Relaxed structures: TeS2

In TeS2, a fraction x of the Te atoms was replaced by Nb. Every composition used one cell of 6 atoms with 2 of these sites, and the atoms and the lattice relaxed.

NbTeS4 (C2/m), relaxed in rVV10 (our DFT code) (doubtful: two programs disagree under rVV10):
{"group": "C2/m", "cell": {"a": 12.934, "b": 3.607, "c": 6.771, "beta": 119.19}, "sites": [["Nb", "2b", 0, 0.5, 0], ["S", "4i", 0.1247, 0, 0.2762], ["S", "4i", 0.1296, 0.5, 0.82], ["Te", "2c", 0, 0, 0.5]]}

NbTeS4 (C2/m), relaxed in HSE06+D3(BJ) (our DFT code):
{"group": "C2/m", "cell": {"a": 12.49, "b": 3.473, "c": 6.527, "beta": 118.81}, "sites": [["Nb", "2b", 0, 0.5, 0], ["S", "4i", 0.1272, 0, 0.2829], ["S", "4i", 0.1319, 0.5, 0.8176], ["Te", "2c", 0, 0, 0.5]]}

NbTeS4 (C2/m), relaxed in LDA (SIESTA):
{"group": "C2/m", "cell": {"a": 12.349, "b": 3.499, "c": 6.664, "beta": 120.0}, "sites": [["Nb", "2b", 0, 0.5, 0], ["S", "4i", 0.1301, 0, 0.2806], ["S", "4i", 0.1377, 0.5, 0.8329], ["Te", "2c", 0, 0, 0.5]]}

NbS2 (C2/m), relaxed in r2SCAN+D3(BJ) (our DFT code):
{"group": "C2/m", "cell": {"a": 5.837, "b": 3.369, "c": 5.885, "beta": 90.08}, "sites": [["Nb", "2b", 0, 0.5, 0], ["S", "4i", 0.1665, 0, 0.7406]]}

NbS2 (C2/m), relaxed in rVV10 (our DFT code):
{"group": "C2/m", "cell": {"a": 5.906, "b": 3.41, "c": 5.926, "beta": 90.06}, "sites": [["Nb", "2b", 0, 0.5, 0], ["S", "4i", 0.1665, 0, 0.7385]]}

NbS2 (C2/m), relaxed in HSE06+D3(BJ) (our DFT code):
{"group": "C2/m", "cell": {"a": 5.702, "b": 3.294, "c": 5.659, "beta": 90.06}, "sites": [["Nb", "2b", 0, 0.5, 0], ["S", "4i", 0.1664, 0, 0.7276]]}

NbS2 (C2/m), relaxed in LDA (SIESTA):
{"group": "C2/m", "cell": {"a": 5.714, "b": 3.302, "c": 5.658, "beta": 90.0}, "sites": [["Nb", "2a", 0, 0, 0], ["S", "4i", 0.1665, 0.5, 0.2737]]}
